Relaxed structures: P63/mmc TaS2(0001) on P63/mmc Ti2InN(0001)

12 cells of TaS2(0001) on 13 of Ti2InN(0001), with [1-100] along [7-5-20]; the film is strained by −4.0% and −4.0% in the plane and +2.9% along its normal. The learned potential PET-MAD placed the film on the substrate, for up to three pairs of terminations. DFT then relaxed up to 6 Å on each side of the interface, with the rest of the substrate held and the rest of the film rigid, and the same atoms of each slab alone.

The interface (26 In, 26 N, 48 S, 24 Ta and 52 Ti atoms), relaxed in r2SCAN+rVV10:
176
Lattice="-3.0649 10.6173 0 -7.6623 -7.9629 0 0 0 38.4" pbc="T T F"
In -7.671 -6.206 7.683
In -6.138 -3.551 7.683
In -7.671 -0.897 7.683
In -4.606 -0.897 7.683
In -1.541 -0.897 7.683
In -9.203 1.757 7.683
In -6.138 1.757 7.683
In -3.073 1.757 7.683
In -7.671 4.412 7.683
In -4.606 4.412 7.683
In -1.541 4.412 7.683
In -6.138 7.066 7.683
In -3.073 7.066 7.683
Ti -7.666 -4.428 10.137
Ti -4.601 -4.428 10.137
Ti -9.198 -1.774 10.137
Ti -6.133 -1.774 10.137
Ti -3.068 -1.774 10.137
Ti -7.666 0.88 10.137
Ti -4.601 0.88 10.137
Ti -1.536 0.88 10.137
Ti -9.198 3.534 10.137
Ti -6.133 3.534 10.137
Ti -3.068 3.534 10.137
Ti -4.601 6.189 10.137
Ti -3.068 8.843 10.137
N -6.134 -5.312 11.247
N -7.667 -2.657 11.247
N -4.602 -2.658 11.247
N -9.199 -0.003 11.247
N -6.134 -0.003 11.247
N -3.069 -0.003 11.247
N -0.004 -0.003 11.247
N -7.667 2.651 11.247
N -4.602 2.651 11.247
N -1.537 2.651 11.247
N -6.134 5.306 11.247
N -3.069 5.306 11.247
N -4.602 7.96 11.247
Ti -7.665 -6.197 12.349
Ti -6.133 -3.543 12.349
Ti -7.665 -0.888 12.349
Ti -4.601 -0.888 12.349
Ti -1.536 -0.888 12.349
Ti -9.198 1.766 12.349
Ti -6.133 1.766 12.349
Ti -3.068 1.766 12.349
Ti -7.665 4.42 12.349
Ti -4.601 4.42 12.349
Ti -1.536 4.42 12.349
Ti -6.133 7.075 12.349
Ti -3.068 7.075 12.349
In -7.662 -4.424 14.705
In -4.597 -4.424 14.705
In -9.195 -1.769 14.705
In -6.13 -1.769 14.705
In -3.065 -1.769 14.705
In -7.662 0.885 14.705
In -4.597 0.885 14.705
In -1.532 0.885 14.705
In -9.195 3.539 14.705
In -6.13 3.539 14.705
In -3.065 3.539 14.705
In -4.597 6.193 14.705
In -3.065 8.848 14.705
Ti -6.165 -3.547 17.086
Ti -7.692 -0.869 17.062
Ti -4.587 -0.914 17.06
Ti -1.523 -0.897 17.092
Ti -3.035 1.749 17.086
Ti -9.188 1.811 17.084
Ti -6.106 1.793 17.064
Ti -7.65 4.441 17.091
Ti -4.583 4.446 17.09
Ti -1.552 4.432 17.093
Ti -6.121 7.056 17.09
Ti -3.091 7.087 17.085
Ti -7.661 -6.19 17.151
N -6.127 0.002 18.144
N -7.633 -7.932 18.185
N -6.167 -5.297 18.182
N -7.704 -2.666 18.176
N -4.626 -2.667 18.178
N -9.194 0.034 18.175
N -3.032 -0.027 18.182
N -4.57 2.64 18.177
N -1.521 2.618 18.18
N -7.653 2.699 18.18
N -6.147 5.328 18.227
N -3.071 5.286 18.225
N -4.573 7.973 18.225
Ti -6.171 -1.764 19.183
Ti -7.64 0.921 19.179
Ti -4.577 0.85 19.18
Ti -4.683 -4.377 19.299
Ti -9.254 -1.756 19.257
Ti -3.042 -1.827 19.264
Ti -3.063 3.438 19.303
Ti -6.092 3.586 19.259
Ti -4.596 6.195 19.345
Ti -2.978 8.902 19.299
Ti -7.818 -4.397 19.465
Ti -1.479 0.734 19.468
Ti -9.088 3.662 19.466
S -6.272 -4.925 21.232
S -1.787 2.344 21.234
S -10.326 2.594 21.235
S -4.164 4.436 21.224
S -6.338 6.708 21.222
S -3.284 7.453 21.224
S -8.565 -2.65 21.341
S -2.614 -0.779 21.346
S -7.209 3.44 21.347
S -5.589 -1.736 21.454
S -7.909 0.411 21.454
S -4.895 1.345 21.452
Ta -8.114 -4.43 22.948
Ta -8.979 3.944 22.948
Ta -5.909 4.876 22.939
Ta -2.797 5.724 22.938
Ta -5.085 7.997 22.939
Ta -5.079 -3.552 22.988
Ta -1.295 0.504 22.95
Ta -9.739 0.87 22.99
Ta -3.577 2.696 22.988
Ta -7.387 -1.344 23.075
Ta -4.332 -0.405 23.076
Ta -6.668 1.768 23.079
S -1.775 2.256 24.549
S -4.112 4.461 24.538
S -6.346 6.649 24.536
S -3.335 7.487 24.54
S -6.36 -4.89 24.55
S -8.705 -2.698 24.576
S -5.585 -1.806 24.636
S -2.5 -0.874 24.577
S -7.971 0.439 24.638
S -4.83 1.383 24.64
S -10.254 2.653 24.551
S -7.182 3.588 24.576
S -7.673 -6.186 27.549
S -6.907 -3.089 27.549
S -3.842 -2.204 27.549
S -9.206 -0.877 27.549
S -6.141 0.008 27.549
S -3.076 0.893 27.549
S -8.44 2.22 27.549
S -5.375 3.105 27.549
S -2.31 3.989 27.549
S -7.673 5.316 27.549
S -4.608 6.201 27.549
S -3.842 9.298 27.549
Ta -8.183 -4.414 29.139
Ta -5.118 -3.529 29.139
Ta -7.417 -1.317 29.139
Ta -4.352 -0.432 29.139
Ta -1.287 0.453 29.139
Ta -9.715 0.895 29.139
Ta -6.65 1.78 29.139
Ta -3.585 2.664 29.139
Ta -8.949 3.992 29.139
Ta -5.884 4.876 29.139
Ta -2.819 5.761 29.139
Ta -5.118 7.973 29.139
S -7.672 -6.183 30.74
S -6.905 -3.087 30.74
S -3.841 -2.202 30.74
S -9.204 -0.875 30.74
S -6.139 0.01 30.74
S -3.074 0.895 30.74
S -8.438 2.222 30.74
S -5.373 3.107 30.74
S -2.308 3.991 30.74
S -7.672 5.319 30.74
S -4.607 6.203 30.74
S -3.841 9.3 30.74

The strained slab of P63/mmc TaS2(0001) alone (48 S and 24 Ta atoms), relaxed in r2SCAN+rVV10:
72
Lattice="-3.0649 10.6173 0 -7.6623 -7.9629 0 0 0 22.4" pbc="T T F"
S -6.399 -4.859 6.531
S -8.698 -2.647 6.531
S -5.633 -1.762 6.531
S -2.568 -0.877 6.531
S -7.932 0.45 6.531
S -4.867 1.335 6.531
S -1.802 2.22 6.531
S -10.231 2.662 6.531
S -7.166 3.547 6.531
S -4.101 4.432 6.531
S -6.399 6.643 6.531
S -3.335 7.528 6.531
Ta -8.179 -4.418 8.13
Ta -5.114 -3.533 8.13
Ta -7.413 -1.321 8.13
Ta -4.348 -0.436 8.13
Ta -1.283 0.448 8.13
Ta -9.712 0.891 8.13
Ta -6.647 1.776 8.13
Ta -3.582 2.66 8.13
Ta -8.946 3.987 8.13
Ta -5.881 4.872 8.13
Ta -2.816 5.757 8.13
Ta -5.114 7.969 8.13
S -6.395 -4.859 9.721
S -8.694 -2.648 9.721
S -5.629 -1.763 9.721
S -2.564 -0.878 9.721
S -7.928 0.449 9.721
S -4.862 1.334 9.721
S -1.798 2.219 9.721
S -10.226 2.661 9.721
S -7.161 3.546 9.721
S -4.096 4.431 9.721
S -6.395 6.643 9.721
S -3.33 7.527 9.721
S -7.662 -6.177 12.7
S -6.896 -3.08 12.7
S -3.831 -2.196 12.7
S -9.195 -0.869 12.7
S -6.13 0.016 12.7
S -3.065 0.901 12.7
S -8.428 2.228 12.7
S -5.364 3.113 12.7
S -2.299 3.998 12.7
S -7.662 5.325 12.7
S -4.597 6.21 12.7
S -3.831 9.306 12.7
Ta -8.172 -4.405 14.29
Ta -5.107 -3.521 14.29
Ta -7.406 -1.309 14.29
Ta -4.341 -0.424 14.29
Ta -1.276 0.461 14.29
Ta -9.704 0.903 14.29
Ta -6.639 1.788 14.29
Ta -3.574 2.673 14.29
Ta -8.938 4 14.29
Ta -5.873 4.885 14.29
Ta -2.808 5.769 14.29
Ta -5.107 7.981 14.29
S -7.661 -6.175 15.891
S -6.895 -3.078 15.891
S -3.829 -2.194 15.891
S -9.193 -0.866 15.891
S -6.128 0.018 15.891
S -3.063 0.903 15.891
S -8.427 2.23 15.891
S -5.362 3.115 15.891
S -2.297 4 15.891
S -7.661 5.327 15.891
S -4.596 6.212 15.891
S -3.829 9.308 15.891
